Relaxed surfaces of BiS2 (C2/m)

Miller indices refer to the conventional cell with roughly a = 15.9 Å, b = 4.0 Å, c = 11.7 Å, beta = 127.1°. A slab's termination, or an adsorbate's site, needn't be the most stable one. Unless it was free, the lattice is the bulk crystal's, which may come from another functional.

A (001) slab (8 Bi and 16 S atoms), relaxed in r2SCAN+D3(BJ) with the first 12 atoms held:
24
Lattice="4.0191 0 0 -2.0095 7.9093 0 0 0 30.8481" pbc="T T F"
S 2.01 4.33 11.687
Bi 0 2.484 12.18
S 0 6.983 12.655
S 2.01 0.926 13.594
Bi 2.01 5.425 14.069
S 0 3.579 14.562
S 0 6.961 16.286
Bi 0 1.003 16.612
S 2.01 4.447 17.336
S 2.01 2.492 17.969
Bi 0 5.936 18.693
S 2.01 7.888 19.019
S 1.995 7.905 7.012
Bi 1.996 1.821 7.636
S -0.025 5.17 7.992
S -0.005 3.345 8.977
Bi 1.991 6.694 9.311
S 1.991 0.716 9.921
S 0.012 3.21 20.733
Bi 2.02 1.332 21.399
S 2.029 5.948 21.626
S 2.016 7.701 22.753
Bi 0.013 4.364 22.983
S 2.021 2.599 23.691

A (001) slab (12 Bi and 24 S atoms), relaxed in r2SCAN+D3(BJ) with the first 14 atoms held:
36
Lattice="4.0191 0 0 -2.0095 7.9093 0 0 0 39.9042" pbc="T T F"
S 0 3.579 14.562
S 0 6.961 16.286
Bi 0 1.003 16.612
S 2.01 4.447 17.336
S 2.01 2.492 17.969
Bi 0 5.936 18.693
S 2.01 7.888 19.019
S 0 3.36 20.743
Bi 2.01 1.514 21.236
S 2.01 6.013 21.711
S 2.01 7.865 22.65
Bi 0 4.455 23.125
S 2.01 2.609 23.618
S 2.01 5.991 25.342
S 3.993 0 7.003
Bi 1.984 1.825 7.634
S -0.04 5.17 7.979
S -0.016 3.349 8.973
Bi 1.976 6.694 9.297
S 1.977 0.714 9.916
S 2.006 4.322 11.681
Bi -0.005 2.476 12.202
S 0.009 6.981 12.646
S 1.997 0.916 13.604
Bi 2.011 5.442 14.051
Bi 2.014 0.043 25.691
S -0.017 3.459 26.375
S 0.011 1.516 27.047
Bi 1.999 4.95 27.73
S -0.008 6.894 28.093
S 2.018 2.226 29.809
Bi 0.007 0.348 30.481
S 0.019 4.964 30.701
S 0.002 6.715 31.832
Bi 2.021 3.385 32.058
S 0.012 1.617 32.769
